Relaxed structures from a DFT study of B on Si's site next to Sb on Si's site in SiGe (F-43m)

They can include metastable forms and reference structures, such as a clean host or a free molecule. Learned potentials proposed many of the starting structures, and made any amorphous part.

A periodic cell (BGe128SbSi126), relaxed in HSE06:
256
Lattice="-11.1025 11.1025 11.1025 11.1025 -11.1025 11.1025 11.1025 11.1025 -11.1025" pbc="T T T"
Ge 11.097 11.104 -8.326
Si 12.485 9.716 -6.937
Si 9.707 12.49 -6.935
Ge 8.322 5.549 -5.551
Ge 11.098 8.322 -5.553
Ge 8.316 11.1 -5.544
Si 4.164 4.164 -4.163
Si 9.704 4.161 -4.158
Si 6.936 6.937 -4.164
Si 12.487 6.922 -4.179
Si 9.711 9.712 -4.162
Si 6.92 12.485 -4.152
Ge 2.774 2.777 -2.776
Ge 8.319 2.775 -2.773
Ge 11.098 5.547 -2.777
Ge 16.651 5.549 -2.776
Ge 5.546 5.555 -2.773
Ge 8.321 8.325 -2.775
Ge 13.877 8.315 -2.785
Ge 5.523 11.09 -2.762
Ge 11.104 11.098 -2.778
Ge 2.776 13.879 -2.771
Ge 5.549 16.652 -2.791
Ge 2.767 8.355 -2.745
Si 9.714 1.388 -1.39
Si 1.39 4.165 -1.383
Si 6.933 4.165 -1.387
Si 12.488 4.162 -1.389
Si 4.158 6.945 -1.386
Si 9.712 6.938 -1.389
Si 6.929 9.71 -1.386
Si 12.491 9.707 -1.393
Si 4.09 12.438 -1.365
Si 1.396 9.761 -1.339
Ge 5.651 13.762 -0.119
Ge 2.659 16.754 -0.12
Ge 2.774 0.004 -0.005
Ge 8.327 0.002 -0.001
Ge 19.421 0.004 -0.002
Ge 5.548 2.777 0.001
Ge 11.098 2.777 0
Ge 16.65 2.776 -0.001
Ge 13.878 5.548 -0.001
Ge 2.773 5.556 0.004
Ge 8.315 5.56 0.001
Ge 11.106 8.319 -0.002
Ge 5.519 8.352 0.007
Ge 8.34 11.082 -0.004
Ge 2.617 11.237 0.156
Ge 0.134 13.72 0.156
Si 4.161 -1.379 1.388
Si 9.723 -1.379 1.386
Si 20.804 -1.379 1.39
Si 1.385 1.39 1.388
Si 6.939 1.39 1.387
Si 12.493 1.391 1.387
Si 18.036 1.39 1.388
Si -1.389 4.165 1.388
Si 4.161 4.165 1.387
Si 9.708 4.168 1.387
Si 15.27 4.168 1.388
Si 1.385 6.949 1.387
Si 12.492 6.934 1.388
Si 6.92 6.953 1.386
Si 9.723 9.702 1.39
Si -1.352 9.751 1.396
Si 4.106 9.754 1.373
B 1.352 12.455 1.382
Si 6.96 12.453 1.402
Si -1.348 15.209 1.373
Sb 4.117 15.22 1.409
Si 1.35 18.063 1.402
Ge 0.121 11.224 2.631
Ge 2.502 13.605 2.742
Ge 2.772 -2.769 2.771
Ge 8.341 -2.761 2.782
Ge 13.878 -2.776 2.777
Ge 5.552 0.004 2.778
Ge 11.108 0.006 2.778
Ge 16.652 -0.002 2.776
Ge 2.778 2.776 2.776
Ge 8.326 2.776 2.777
Ge 13.881 2.779 2.776
Ge 11.1 5.55 2.776
Ge 0.001 5.555 2.772
Ge 5.547 5.553 2.776
Ge -2.753 8.35 2.768
Ge 2.773 8.335 2.779
Ge 8.322 8.324 2.776
Ge 5.531 11.086 2.774
Ge 11.103 11.097 2.776
Ge -2.768 13.876 2.779
Ge -0.017 16.634 2.774
Si 1.368 9.757 4.113
Si -1.346 12.471 4.113
Si 4.117 12.466 4.144
Si 1.363 15.22 4.144
Si 9.719 -4.163 4.167
Si 4.144 -4.136 4.197
Si 6.939 -1.383 4.167
Si 12.491 -1.387 4.165
Si 18.037 -1.391 4.164
Si 4.167 1.391 4.17
Si 9.715 1.389 4.165
Si 15.263 1.385 4.164
Si -4.164 4.164 4.163
Si 1.389 4.166 4.158
Si 6.935 4.163 4.162
Si 12.487 4.161 4.164
Si -1.387 6.946 4.158
Si 4.159 6.941 4.16
Si 9.711 6.935 4.164
Si -4.157 9.716 4.158
Si 6.934 9.712 4.162
Si 12.489 9.708 4.168
Si 9.716 12.486 4.166
Si -4.162 15.262 4.16
Si -1.39 18.037 4.162
Ge 0.005 2.775 5.543
Ge 16.653 2.774 5.549
Ge -2.773 5.555 5.544
Ge 2.776 5.552 5.55
Ge 13.876 5.551 5.549
Ge 0.004 8.352 5.523
Ge -2.751 11.107 5.522
Ge 8.322 11.099 5.549
Ge -5.551 13.879 5.55
Ge 5.514 13.869 5.53
Ge 2.766 16.617 5.53
Ge 8.342 -5.549 5.57
Ge 13.877 -5.542 5.562
Ge 5.553 -2.76 5.57
Ge 11.104 -2.773 5.557
Ge 16.65 -2.78 5.551
Ge 2.776 0.001 5.552
Ge 8.329 0.002 5.557
Ge 13.875 0.001 5.556
Ge 5.56 2.775 5.562
Ge 11.103 2.773 5.556
Ge 8.322 5.548 5.551
Ge 5.548 8.322 5.552
Ge 11.1 8.317 5.558
Ge 2.766 11.077 5.557
Ge -0.026 13.869 5.557
Si 6.939 -4.163 6.946
Si 9.717 -1.385 6.945
Si 15.259 -1.397 6.938
Si 1.387 1.388 6.938
Si 12.485 1.383 6.949
Si -1.378 4.167 6.925
Si 4.164 4.164 6.94
Si 9.705 4.157 6.938
Si 15.26 4.158 6.934
Si -4.161 6.942 6.933
Si 6.937 6.936 6.939
Si 1.386 6.954 6.921
Si -1.386 9.717 6.929
Si 4.16 9.705 6.944
Si 9.711 9.711 6.94
Si -4.149 12.489 6.921
Si 1.383 12.486 6.932
Si 6.922 12.488 6.924
Si 4.158 15.261 6.941
Si 9.724 -6.941 6.951
Si 12.492 -4.148 6.958
Si 4.161 -1.378 6.951
Si 6.954 1.39 6.958
Si 12.485 6.921 6.951
Ge 11.107 -5.548 8.335
Ge 8.328 -2.774 8.331
Ge 5.554 0.005 8.335
Ge 11.099 -0.003 8.342
Ge -2.758 2.769 8.306
Ge 2.777 2.775 8.327
Ge 5.555 5.546 8.33
Ge 11.09 5.523 8.34
Ge 0.003 5.559 8.315
Ge -2.773 8.33 8.32
Ge 2.775 8.32 8.33
Ge 8.325 8.322 8.328
Ge -5.544 11.106 8.315
Ge -0.002 11.101 8.324
Ge 5.547 11.099 8.325
Ge 11.098 11.104 8.324
Ge 2.769 13.871 8.325
Ge 8.315 13.877 8.318
Ge 8.355 2.767 8.358
Si 6.937 -6.939 9.715
Si 4.163 -4.165 9.715
Si 9.717 -4.161 9.719
Si 6.941 -1.385 9.719
Si -1.385 1.384 9.713
Si 4.164 1.391 9.719
Si 12.438 4.091 9.738
Si -4.134 4.174 9.681
Si 1.388 4.168 9.708
Si 6.945 4.158 9.717
Si -1.384 6.943 9.708
Si 4.165 6.934 9.716
Si 9.709 6.929 9.716
Si -6.929 6.97 9.68
Si -4.16 9.719 9.708
Si 1.388 9.714 9.712
Si 6.937 9.712 9.714
Si -6.935 12.491 9.708
Si 4.161 12.489 9.714
Si 9.706 12.491 9.71
Si 9.761 1.396 9.764
Ge 11.098 -8.326 11.1
Ge 8.326 -5.549 11.101
Ge 5.553 -2.776 11.101
Ge 11.099 -2.765 11.101
Ge 2.776 -0.004 11.1
Ge 8.337 -0.003 11.101
Ge 0.004 2.774 11.098
Ge 5.556 2.773 11.107
Ge -2.765 5.548 11.1
Ge 2.776 5.549 11.103
Ge 8.351 5.52 11.109
Ge -5.555 8.339 11.1
Ge 0.002 8.327 11.102
Ge 5.559 8.315 11.103
Ge 11.082 8.341 11.098
Ge 2.777 11.099 11.103
Si 6.952 -4.15 12.491
Si 4.165 -1.388 12.49
Si 1.389 1.385 12.491
Si 6.948 1.386 12.49
Si -1.38 4.161 12.491
Si 4.165 4.162 12.49
Si 1.389 6.939 12.49
Si 6.953 6.92 12.488
Si -4.138 6.965 12.474
Si 4.168 9.708 12.489
Ge 8.325 -8.327 13.877
Ge 5.559 -5.543 13.876
Ge 2.776 -2.777 13.877
Ge 5.555 0.001 13.875
Ge -2.769 2.773 13.874
Ge 2.776 2.778 13.878
Ge 5.552 5.548 13.878
Ge 0.003 5.552 13.881
Ge 8.324 8.323 13.878
Ge -5.455 5.648 13.986
Si 4.164 -4.163 15.265
Si 4.166 1.39 15.261
Si -4.137 4.144 15.3
Si 1.39 4.167 15.272
Si 4.163 6.936 15.265
Ge 5.554 -2.772 16.647
Ge 2.774 0.006 16.646
Ge 0 2.776 16.654
Si 4.166 -1.378 18.027
Si 1.388 1.388 18.041
Ge 2.769 -2.758 19.408
Si 1.384 -1.385 20.816

A periodic cell (BGe128SbSi126), relaxed in DD-r2SCAN (7.7% exact exchange):
256
Lattice="-11.077 11.077 11.077 11.077 -11.077 11.077 11.077 11.077 -11.077" pbc="T T T"
Ge 11.072 11.078 -8.306
Si 12.456 9.694 -6.92
Si 9.685 12.461 -6.918
Ge 8.303 5.536 -5.538
Ge 11.073 8.303 -5.54
Ge 8.298 11.075 -5.532
Si 4.154 4.155 -4.153
Si 6.92 6.921 -4.154
Si 12.459 6.907 -4.168
Si 9.688 9.689 -4.152
Si 9.682 4.151 -4.148
Si 6.905 12.456 -4.142
Ge 2.768 2.771 -2.769
Ge 8.3 2.769 -2.766
Ge 5.533 5.542 -2.766
Ge 11.073 5.535 -2.77
Ge 16.612 5.536 -2.77
Ge 8.302 8.306 -2.768
Ge 13.845 8.297 -2.778
Ge 5.511 11.064 -2.757
Ge 11.078 11.073 -2.772
Ge 2.769 13.847 -2.764
Ge 5.536 16.614 -2.783
Ge 2.76 8.335 -2.739
Si 9.691 1.385 -1.386
Si 15.229 1.383 -1.385
Si 1.387 4.155 -1.38
Si 6.917 4.156 -1.383
Si 12.46 4.152 -1.385
Si 4.149 6.929 -1.382
Si 9.689 6.922 -1.385
Si 6.913 9.687 -1.383
Si 12.462 9.685 -1.389
Si 4.082 12.41 -1.363
Si 1.392 9.738 -1.336
Ge 5.64 13.73 -0.119
Ge 2.652 16.717 -0.119
Ge 2.767 0.004 -0.004
Ge 8.308 0.002 0
Ge 19.376 0.005 -0.001
Ge 5.535 2.771 0.001
Ge 11.073 2.771 0.001
Ge 16.612 2.77 -0.001
Ge 2.767 5.543 0.005
Ge 8.296 5.547 0.001
Ge 13.846 5.536 -0.001
Ge 5.507 8.332 0.007
Ge 11.081 8.299 -0.001
Ge 8.322 11.056 -0.004
Ge 2.614 11.208 0.153
Ge 0.131 13.692 0.153
Si 4.151 -1.376 1.385
Si 9.701 -1.375 1.383
Si 20.756 -1.376 1.387
Si 1.382 1.387 1.385
Si 6.923 1.387 1.384
Si 12.465 1.388 1.384
Si 17.995 1.387 1.386
Si -1.386 4.156 1.385
Si 4.152 4.156 1.385
Si 9.686 4.158 1.384
Si 15.235 4.158 1.386
Si 1.382 6.933 1.385
Si 6.905 6.937 1.383
Si 12.464 6.918 1.386
Si -1.35 9.728 1.393
Si 4.098 9.731 1.37
Si 9.701 9.679 1.387
B 1.348 12.425 1.379
Si 6.945 12.424 1.399
Si -1.346 15.176 1.37
Sb 4.108 15.186 1.406
Si 1.346 18.022 1.399
Ge 0.118 11.196 2.628
Ge 2.497 13.575 2.739
Ge 2.766 -2.763 2.766
Ge 8.322 -2.754 2.776
Ge 13.847 -2.77 2.771
Ge 5.539 0.004 2.772
Ge 11.082 0.006 2.772
Ge 16.614 -0.002 2.77
Ge -2.771 2.77 2.769
Ge 2.771 2.77 2.77
Ge 8.307 2.77 2.771
Ge 13.849 2.773 2.77
Ge 0.001 5.542 2.766
Ge 5.535 5.54 2.77
Ge 11.075 5.537 2.77
Ge -2.748 8.33 2.762
Ge 2.766 8.316 2.773
Ge 8.303 8.305 2.77
Ge 5.519 11.061 2.768
Ge 11.078 11.072 2.771
Ge -2.762 13.844 2.773
Ge -0.016 16.596 2.768
Si 1.386 4.157 4.149
Si -1.384 6.93 4.149
Si -4.148 9.694 4.149
Si 1.365 9.733 4.105
Si -1.345 12.443 4.105
Si 4.108 12.437 4.136
Si 1.359 15.186 4.136
Si 9.697 -4.154 4.158
Si 4.135 -4.126 4.188
Si 6.923 -1.379 4.158
Si 12.462 -1.384 4.156
Si 17.996 -1.388 4.155
Si 4.157 1.388 4.16
Si 9.693 1.386 4.156
Si 15.228 1.382 4.155
Si -4.154 4.155 4.154
Si 6.919 4.154 4.153
Si 12.459 4.152 4.155
Si 4.149 6.925 4.151
Si 9.688 6.92 4.155
Si 6.918 9.69 4.153
Si 12.461 9.686 4.159
Si 9.694 12.457 4.157
Si -4.152 15.227 4.151
Si -1.387 17.996 4.153
Ge 13.845 -5.529 5.549
Ge 11.078 -2.766 5.545
Ge 16.611 -2.773 5.538
Ge 2.769 0.001 5.539
Ge 8.31 0.002 5.545
Ge 13.843 0.001 5.543
Ge 0.005 2.769 5.531
Ge 5.547 2.768 5.549
Ge 11.077 2.767 5.543
Ge 16.614 2.768 5.537
Ge -2.767 5.542 5.532
Ge 2.77 5.539 5.538
Ge 8.303 5.535 5.538
Ge 13.844 5.538 5.537
Ge 0.004 8.332 5.511
Ge 5.536 8.304 5.539
Ge 11.074 8.298 5.545
Ge -2.746 11.081 5.511
Ge 2.759 11.051 5.545
Ge 8.303 11.074 5.537
Ge -5.538 13.848 5.538
Ge -0.026 13.837 5.545
Ge 5.502 13.838 5.518
Ge 2.76 16.58 5.518
Ge 8.323 -5.536 5.558
Ge 5.541 -2.753 5.558
Si 9.702 -6.925 6.935
Si 6.923 -4.153 6.931
Si 12.464 -4.139 6.942
Si 4.152 -1.374 6.935
Si 9.694 -1.382 6.929
Si 15.224 -1.394 6.922
Si 1.384 1.385 6.923
Si 6.938 1.387 6.942
Si 12.457 1.38 6.933
Si 9.682 4.147 6.922
Si 15.225 4.148 6.919
Si -1.375 4.157 6.909
Si 4.154 4.155 6.924
Si -4.151 6.926 6.917
Si 1.383 6.938 6.906
Si 6.921 6.92 6.923
Si 12.456 6.906 6.935
Si -1.383 9.695 6.913
Si 4.151 9.682 6.929
Si 9.689 9.689 6.925
Si -4.14 12.461 6.906
Si 1.38 12.458 6.917
Si 6.906 12.459 6.909
Si 4.149 15.226 6.925
Ge 11.081 -5.535 8.317
Ge 8.309 -2.768 8.312
Ge 5.541 0.005 8.317
Ge 11.074 -0.003 8.323
Ge -2.752 2.763 8.287
Ge 2.77 2.769 8.308
Ge 8.334 2.761 8.338
Ge 0.003 5.546 8.296
Ge 5.542 5.534 8.311
Ge 11.064 5.511 8.32
Ge -2.767 8.311 8.302
Ge 2.769 8.301 8.311
Ge 8.305 8.303 8.309
Ge -5.531 11.081 8.296
Ge -0.002 11.076 8.306
Ge 5.534 11.074 8.307
Ge 11.072 11.079 8.305
Ge 2.762 13.84 8.307
Ge 8.296 13.845 8.299
Si 6.921 -6.923 9.693
Si 4.153 -4.155 9.693
Si 9.695 -4.151 9.697
Si 6.925 -1.382 9.697
Si -1.382 1.381 9.691
Si 4.154 1.388 9.697
Si 9.737 1.393 9.741
Si 6.929 4.149 9.695
Si 12.409 4.083 9.714
Si -4.124 4.164 9.658
Si 1.385 4.158 9.687
Si -1.381 6.927 9.686
Si 4.155 6.918 9.694
Si 9.687 6.914 9.694
Si -6.913 6.954 9.658
Si -4.15 9.696 9.686
Si 1.385 9.692 9.691
Si 6.921 9.69 9.692
Si -6.919 12.463 9.687
Si 9.684 12.463 9.688
Ge 11.072 -8.307 11.075
Ge 8.307 -5.537 11.077
Ge 5.54 -2.769 11.077
Ge 11.074 -2.759 11.077
Ge 2.77 -0.004 11.075
Ge 8.317 -0.003 11.077
Ge 0.004 2.768 11.073
Ge 5.543 2.767 11.082
Ge -2.758 5.536 11.075
Ge 2.77 5.536 11.078
Ge 8.331 5.508 11.084
Ge -5.542 8.319 11.075
Ge 0.002 8.308 11.077
Ge 5.546 8.297 11.078
Ge 11.056 8.322 11.073
Ge 2.771 11.074 11.078
Si -4.128 6.95 12.446
Si 6.935 -4.141 12.463
Si 4.155 -1.385 12.462
Si 1.386 1.382 12.462
Si 6.932 1.383 12.462
Si -1.376 4.152 12.462
Si 4.155 4.152 12.462
Si 1.386 6.923 12.461
Si 6.936 6.905 12.46
Si 4.158 9.686 12.461
Ge 5.546 -5.531 13.845
Ge 2.769 -2.77 13.846
Ge 5.542 0.001 13.843
Ge -2.763 2.766 13.843
Ge 2.769 2.772 13.847
Ge 0.003 5.54 13.849
Ge 5.539 5.535 13.847
Ge 8.305 8.304 13.847
Ge -5.44 5.637 13.955
Si 4.154 -4.154 15.231
Si 4.156 1.387 15.226
Si 1.387 4.158 15.237
Si 4.153 6.92 15.23
Si -4.127 4.135 15.265
Ge 5.541 -2.766 16.609
Ge 2.768 0.006 16.608
Ge 0 2.77 16.616
Si 4.157 -1.374 17.986
Si 1.385 1.385 18
Ge 2.763 -2.751 19.364
Si 1.38 -1.381 20.769

A periodic cell (BGe128SbSi126), relaxed in r2SCAN:
256
Lattice="-11.0935 11.0935 11.0935 11.0935 -11.0935 11.0935 11.0935 11.0935 -11.0935" pbc="T T T"
Ge 11.088 11.095 -8.319
Si 12.475 9.709 -6.93
Si 9.7 12.48 -6.929
Ge 8.315 5.544 -5.546
Ge 11.089 8.316 -5.548
Ge 8.31 11.091 -5.54
Si 4.16 4.161 -4.159
Si 9.696 4.158 -4.154
Si 6.93 6.931 -4.16
Si 12.477 6.917 -4.174
Si 9.703 9.704 -4.159
Si 6.915 12.475 -4.148
Ge 2.772 2.775 -2.773
Ge 8.312 2.773 -2.77
Ge 11.089 5.543 -2.775
Ge 16.637 5.544 -2.774
Ge 5.541 5.55 -2.77
Ge 8.315 8.318 -2.772
Ge 13.865 8.309 -2.782
Ge 5.519 11.081 -2.761
Ge 11.095 11.089 -2.776
Ge 2.773 13.867 -2.768
Ge 5.544 16.638 -2.788
Ge 2.764 8.347 -2.743
Si 9.706 1.387 -1.388
Si 15.251 1.385 -1.387
Si 1.389 4.161 -1.382
Si 6.927 4.162 -1.385
Si 12.478 4.159 -1.387
Si 4.155 6.939 -1.384
Si 9.704 6.932 -1.387
Si 6.923 9.701 -1.385
Si 12.481 9.699 -1.391
Si 4.088 12.428 -1.365
Si 1.394 9.752 -1.338
Ge 5.649 13.749 -0.121
Ge 2.655 16.743 -0.121
Ge 2.771 0.004 -0.004
Ge 8.32 0.002 0
Ge 19.404 0.005 -0.001
Ge 5.544 2.775 0.001
Ge 11.09 2.775 0.001
Ge 16.637 2.774 -0.001
Ge 13.867 5.544 -0.001
Ge 2.771 5.551 0.005
Ge 8.308 5.555 0.001
Ge 5.516 8.344 0.007
Ge 11.098 8.312 -0.001
Ge 8.334 11.073 -0.004
Ge 2.617 11.225 0.153
Ge 0.131 13.711 0.153
Si 4.158 -1.378 1.387
Si 9.716 -1.377 1.385
Si 20.786 -1.378 1.389
Si 1.384 1.389 1.387
Si 6.933 1.389 1.387
Si 12.483 1.391 1.386
Si 18.021 1.389 1.388
Si -1.388 4.162 1.387
Si 4.158 4.162 1.387
Si 9.7 4.165 1.386
Si 15.258 4.165 1.388
Si 1.384 6.943 1.387
Si 6.915 6.947 1.385
Si 12.482 6.928 1.388
Si -1.352 9.742 1.395
Si 4.104 9.746 1.372
Si 9.715 9.693 1.389
B 1.349 12.443 1.381
Si 6.955 12.442 1.401
Si -1.348 15.198 1.372
Sb 4.114 15.208 1.409
Si 1.348 18.049 1.401
Ge 0.118 11.212 2.632
Ge 2.499 13.593 2.744
Ge 2.77 -2.767 2.77
Ge 8.335 -2.758 2.78
Ge 13.867 -2.774 2.775
Ge 5.547 0.004 2.776
Ge 11.099 0.006 2.776
Ge 16.638 -0.002 2.774
Ge -2.775 2.774 2.773
Ge 2.776 2.774 2.774
Ge 8.319 2.774 2.775
Ge 13.87 2.777 2.774
Ge 5.543 5.548 2.774
Ge 11.091 5.545 2.774
Ge 0.001 5.551 2.77
Ge -2.752 8.342 2.766
Ge 2.77 8.328 2.777
Ge 8.316 8.317 2.774
Ge 5.527 11.078 2.772
Ge 11.094 11.088 2.775
Ge -2.766 13.865 2.777
Ge -0.016 16.621 2.772
Si 1.368 9.748 4.111
Si -1.347 12.462 4.111
Si 4.114 12.455 4.142
Si 1.361 15.208 4.142
Si 9.712 -4.16 4.164
Si 4.141 -4.132 4.195
Si 6.933 -1.381 4.164
Si 12.481 -1.386 4.162
Si 18.023 -1.39 4.161
Si 4.163 1.39 4.166
Si 9.707 1.388 4.162
Si 15.251 1.384 4.161
Si -4.16 4.161 4.16
Si 1.388 4.163 4.155
Si 6.93 4.16 4.159
Si 12.477 4.158 4.161
Si -1.386 6.94 4.155
Si 4.155 6.935 4.157
Si 9.703 6.93 4.161
Si -4.154 9.708 4.155
Si 6.928 9.705 4.159
Si 12.479 9.7 4.165
Si 9.708 12.475 4.163
Si -4.159 15.249 4.157
Si -1.389 18.022 4.159
Ge 16.636 -2.778 5.546
Ge 2.773 0.001 5.548
Ge 0.005 2.773 5.539
Ge 16.639 2.772 5.545
Ge -2.771 5.55 5.54
Ge 2.774 5.548 5.546
Ge 8.315 5.543 5.546
Ge 13.865 5.546 5.545
Ge 0.004 8.344 5.519
Ge 5.544 8.316 5.547
Ge -2.75 11.098 5.519
Ge 8.315 11.09 5.545
Ge -5.546 13.868 5.546
Ge 5.51 13.858 5.526
Ge 2.764 16.604 5.527
Ge 8.336 -5.544 5.567
Ge 13.865 -5.537 5.558
Ge 5.549 -2.757 5.567
Ge 11.095 -2.77 5.553
Ge 8.322 0.002 5.553
Ge 13.864 0.001 5.551
Ge 5.555 2.773 5.558
Ge 11.094 2.771 5.551
Ge 11.09 8.31 5.554
Ge 2.763 11.067 5.554
Ge -0.027 13.857 5.554
Si 9.717 -6.935 6.946
Si 6.934 -4.159 6.941
Si 4.158 -1.376 6.946
Si 9.709 -1.384 6.939
Si 15.246 -1.396 6.932
Si 1.386 1.387 6.933
Si 12.475 1.382 6.943
Si -1.377 4.163 6.92
Si 4.16 4.161 6.935
Si 9.696 4.153 6.932
Si 15.247 4.154 6.929
Si -4.157 6.937 6.928
Si 1.385 6.948 6.916
Si 6.931 6.931 6.933
Si 12.474 6.916 6.945
Si -1.385 9.709 6.923
Si 4.157 9.697 6.939
Si 9.703 9.703 6.935
Si -4.146 12.479 6.916
Si 1.382 12.476 6.928
Si 6.917 12.478 6.919
Si 4.155 15.249 6.935
Si 12.482 -4.145 6.952
Si 6.948 1.389 6.952
Ge 11.098 -5.543 8.329
Ge 8.321 -2.772 8.325
Ge 5.549 0.005 8.329
Ge 11.09 -0.003 8.335
Ge -2.756 2.767 8.299
Ge 2.775 2.773 8.32
Ge 5.55 5.542 8.323
Ge 11.08 5.52 8.333
Ge 0.003 5.554 8.309
Ge -2.771 8.323 8.314
Ge 2.773 8.313 8.324
Ge 8.318 8.315 8.321
Ge -5.54 11.098 8.309
Ge -0.002 11.092 8.319
Ge 5.542 11.09 8.319
Ge 11.089 11.095 8.318
Ge 2.767 13.861 8.319
Ge 8.308 13.866 8.312
Ge 8.347 2.765 8.351
Si 6.931 -6.933 9.707
Si 4.16 -4.161 9.707
Si 9.709 -4.157 9.712
Si 6.936 -1.384 9.712
Si -1.384 1.383 9.706
Si 4.161 1.39 9.712
Si 12.428 4.089 9.729
Si -4.129 4.171 9.672
Si 1.387 4.165 9.701
Si 6.939 4.155 9.709
Si -1.383 6.938 9.7
Si 4.161 6.928 9.709
Si 9.701 6.924 9.709
Si -6.924 6.965 9.672
Si -4.156 9.711 9.7
Si 1.387 9.706 9.705
Si 6.931 9.704 9.706
Si -6.929 12.481 9.701
Si 9.699 12.481 9.703
Si 9.752 1.395 9.755
Ge 11.089 -8.319 11.091
Ge 8.32 -5.545 11.093
Ge 5.548 -2.773 11.093
Ge 11.09 -2.763 11.093
Ge 2.774 -0.004 11.091
Ge 8.33 -0.003 11.093
Ge 0.004 2.772 11.089
Ge 5.551 2.771 11.098
Ge -2.762 5.544 11.092
Ge 2.774 5.544 11.095
Ge 8.344 5.516 11.101
Ge -5.55 8.332 11.092
Ge 0.002 8.321 11.094
Ge 5.554 8.309 11.095
Ge 11.072 8.335 11.09
Ge 2.775 11.09 11.094
Si 6.946 -4.147 12.482
Si 4.161 -1.387 12.481
Si 1.388 1.384 12.481
Si 6.942 1.385 12.48
Si -1.378 4.158 12.481
Si 4.162 4.158 12.48
Si 1.388 6.933 12.48
Si 6.947 6.915 12.479
Si -4.134 6.96 12.465
Si 4.164 9.701 12.479
Ge 5.554 -5.539 13.865
Ge 2.773 -2.774 13.866
Ge 5.55 0.001 13.864
Ge -2.767 2.77 13.863
Ge 2.774 2.776 13.867
Ge 0.003 5.548 13.87
Ge 5.548 5.543 13.867
Ge 8.317 8.316 13.867
Ge -5.447 5.647 13.978
Si 4.162 1.389 15.249
Si 4.16 -4.16 15.253
Si -4.132 4.142 15.289
Si 1.389 4.164 15.26
Si 4.16 6.93 15.253
Ge 5.549 -2.77 16.634
Ge 2.772 0.006 16.633
Ge 0 2.774 16.641
Si 4.163 -1.376 18.013
Si 1.387 1.387 18.027
Ge 2.767 -2.755 19.392
Si 1.382 -1.383 20.799
